Relaxed structures from a DFT study of the aqueous equilibrium [Cu(HO2)(H2O)4]⁺ + HO2⁻ ⇌ [Cu(HO2)2(H2O)3] + H2O; ligand, in any protonation state: peroxide

They can include metastable forms and fragments. Learned potentials proposed many of the starting structures.

A dissolved species (1 Cu, 6 H and 6 O atoms, doublet), relaxed in B3LYP-D4 in a continuum of water:
13
pbc="F F F"
Cu -0.073 -0.063 -0.113
O -2.467 -1.196 0.865
O -1.782 -0.918 -0.383
O 1.433 0.325 -2.471
O 0.259 -0.377 -1.989
O -0.5 0.269 1.842
O 1.755 0.791 0.106
H -2.3 -2.145 1.004
H 1.057 1.103 -2.92
H 0.153 -0.071 2.475
H -1.311 -0.284 1.939
H 2.018 0.88 -0.841
H 1.757 1.685 0.486

A dissolved species (1 Cu, 8 H and 7 O atoms, doublet), relaxed in B3LYP-D4 in a continuum of water:
16
pbc="F F F"
Cu 0.187 0.343 0.329
O -2.078 1.987 -0.004
O -0.702 1.871 -0.455
O 2.4 -1.405 0.585
O 1.164 -1.041 1.264
O -1.218 0.321 1.864
O 1.814 0.7 -0.902
O -0.971 -1.184 -1.04
H 2.341 -0.099 -0.659
H -1.63 -0.548 1.995
H -0.473 -2.014 -1.11
H -2.583 1.539 -0.705
H -1.897 0.886 1.425
H 3.085 -1.11 1.211
H -1.045 -0.865 -1.954
H 1.605 0.617 -1.846

A dissolved species (1 Cu, 6 H and 6 O atoms, doublet), relaxed in B3LYP-D4 in a continuum of water:
13
pbc="F F F"
Cu 0.043 0.272 -0.144
O 1.788 -0.715 -2.138
O 0.519 -0.029 -1.992
O -2.577 1.257 0.254
O -1.636 0.957 -0.808
O 1.875 -0.346 0.468
O -0.503 0.673 1.769
H -1.45 0.912 1.628
H 2.228 -0.706 -0.381
H 1.523 -1.626 -2.357
H -0.489 -0.084 2.377
H -3.201 0.51 0.212
H 1.88 -1.076 1.11

A dissolved species (1 Cu, 6 H and 6 O atoms, doublet), relaxed in B3LYP-D4 in a continuum of water:
13
pbc="F F F"
Cu -0.152 0.025 -0.252
O 1.408 -2.143 -1.171
O 0.112 -1.849 -0.586
O -1.513 2.16 0.998
O -0.415 1.898 0.083
O 1.517 0.479 -1.319
O -1.918 -0.414 0.652
H -2.114 0.463 1.062
H 1.895 -0.428 -1.424
H -1.059 2.349 1.838
H 1.917 -2.49 -0.417
H 2.176 1.008 -0.839
H -1.855 -1.059 1.375

A dissolved species (1 Cu, 8 H and 7 O atoms, doublet), relaxed in B3LYP-D4 in a continuum of water:
16
pbc="F F F"
Cu -0.548 -0.334 0.064
O -0.417 -1.892 -2.299
O -0.372 -2.044 -0.855
O -0.061 -0.42 2.846
O -0.224 -1.316 1.716
O -1.105 1.324 1.158
O 1.64 0.542 -0.301
O -1.228 0.541 -1.672
H 1.718 1.456 0.017
H -0.982 -0.182 -2.298
H -0.741 1.045 2.032
H 0.905 -0.32 2.916
H 2.255 0.041 0.257
H 0.522 -1.905 -2.554
H -0.721 1.322 -1.945
H -0.641 2.141 0.917

A dissolved species (1 Cu, 10 H and 8 O atoms, doublet), relaxed in B3LYP-D4 in a continuum of water:
19
pbc="F F F"
Cu -0.064 -0.024 0.272
O 2.348 1.42 -0.013
O 1.017 1.561 0.558
O -2.554 -1.3 -0.117
O -1.14 -1.616 0.015
O 1.689 -1.155 -0.177
O -1.804 1.087 0.793
O 0.209 -0.606 2.626
O -0.354 0.57 -2.065
H -1.932 1.855 0.213
H 0.345 1.203 -2.292
H 1.077 -0.282 2.914
H 2.28 -0.371 -0.263
H -2.689 -1.27 -1.081
H 2.265 1.848 -0.884
H -0.17 -0.202 -2.624
H 1.65 -1.554 -1.061
H -2.445 0.406 0.481
H 0.274 -1.57 2.705

A dissolved species (1 Cu, 8 H and 7 O atoms, doublet), relaxed in B3LYP-D4 in a continuum of water:
16
pbc="F F F"
Cu -0.405 -0.308 0.082
O -0.25 -1.776 -2.346
O -0.011 -1.932 -0.92
O -0.167 -0.59 2.884
O -0.215 -1.402 1.681
O -1.094 1.257 1.234
O 1.773 0.68 0.12
O -0.951 0.666 -1.644
H 2.349 0.169 -0.469
H -0.715 -0.042 -2.291
H -0.812 0.914 2.115
H 0.788 -0.473 3.039
H 1.802 1.582 -0.237
H -1.078 -2.268 -2.486
H -0.4 1.434 -1.862
H -0.613 2.089 1.1

A dissolved species with 12 outer waters (1 Cu, 32 H and 19 O atoms, doublet), relaxed in B3LYP-D4 in a continuum of water:
52
pbc="F F F"
Cu -0.959 0.422 -0.087
O 0.22 -1.164 -2.134
O -0.271 -1.296 -0.777
O -1.088 0.719 2.734
O -0.843 -0.292 1.728
O -2.17 1.889 0.605
O 1.106 1.604 -0.011
O -1.299 1.006 -2.02
H 1.358 1.638 0.936
H -0.749 0.324 -2.473
H -1.967 1.864 1.564
H -0.184 1.099 2.868
H 1.738 0.978 -0.437
H 1.154 -0.86 -1.981
H -0.837 1.876 -2.164
H -2.026 2.822 0.283
O 0.783 -3.647 -0.087
H 0.352 -2.781 -0.338
H 0.529 -4.279 -0.776
O 1.574 1.418 2.748
H 2.045 2.014 3.35
H 1.89 0.517 2.952
O 0.061 -3.962 2.526
H 0.184 -4.864 2.858
H 0.323 -3.986 1.572
O -2.707 -2.525 -0.655
H -2.719 -2.597 0.327
H -1.811 -2.14 -0.825
O -3.942 -0.279 -1.803
H -3.569 -1.077 -1.36
H -3.16 0.275 -1.981
O -1.77 4.362 -0.339
H -1.085 4.122 -1.012
H -2.538 4.662 -0.849
O 0.127 3.276 -1.925
H 0.664 2.833 -1.228
H 0.751 3.631 -2.601
O 1.408 -1.428 2.622
H 0.586 -1.026 2.226
H 1.12 -2.332 2.858
O 3.067 -2.167 0.562
H 2.462 -2.856 0.213
H 2.552 -1.82 1.334
O -2.343 -2.497 2.139
H -1.856 -1.638 2.032
H -1.622 -3.132 2.335
O 2.631 -0.28 -1.284
H 3.42 -0.099 -1.816
H 2.89 -0.974 -0.612
O 1.794 4.303 -3.858
H 2.586 4.722 -3.485
H 2.141 3.621 -4.455

A dissolved species with 12 outer waters (1 Cu, 34 H and 20 O atoms, doublet), relaxed in B3LYP-D4 in a continuum of water:
55
pbc="F F F"
Cu 0.88 -0.663 0.702
O 3.269 0.862 0.778
O 2.102 0.565 1.583
O -1.708 -1.547 -0.103
O -0.305 -1.786 -0.375
O 2.486 -1.465 -0.283
O -0.707 0.511 1.322
O 0.625 -1.954 2.656
O 0.755 0.981 -2.772
H -0.631 1.444 0.957
H 1.245 1.539 -2.126
H 0.344 -1.285 3.313
H 3.122 -0.732 -0.118
H -1.9 -2.19 0.627
H 2.917 1.555 0.159
H 1.283 0.158 -2.865
H 2.367 -1.509 -1.27
H -1.453 0.065 0.871
H -0.182 -2.49 2.507
O 1.511 2.256 3.57
H 0.827 1.689 3.982
H 1.796 1.705 2.789
O 1.964 2.582 -0.853
H 1.114 2.817 -0.392
H 2.352 3.419 -1.148
O -0.385 2.95 0.388
H -0.339 3.576 1.154
H -1.173 3.167 -0.167
O 2.054 -1.486 -2.939
H 1.231 -2.031 -3.084
H 2.715 -1.793 -3.577
O 0.142 -4.409 0.149
H 0.044 -3.453 -0.106
H -0.136 -4.906 -0.635
O -1.676 -3.409 1.891
H -2.353 -3.913 2.366
H -1.158 -4.054 1.354
O -0.45 0.28 4.048
H -0.738 0.436 3.118
H -1.26 0.238 4.576
O -0.301 -2.739 -2.919
H -0.37 -2.376 -1.999
H -0.968 -2.238 -3.441
O -2.484 3.102 -1.338
H -3.363 3.115 -0.931
H -2.344 2.165 -1.626
O -1.832 0.554 -2.134
H -1.893 -0.096 -1.411
H -0.857 0.679 -2.297
O 0.134 4.396 2.617
H 0.641 3.636 3.015
H -0.599 4.559 3.229
O -2.247 -1.199 -4.227
H -1.932 -0.787 -5.045
H -2.173 -0.492 -3.54
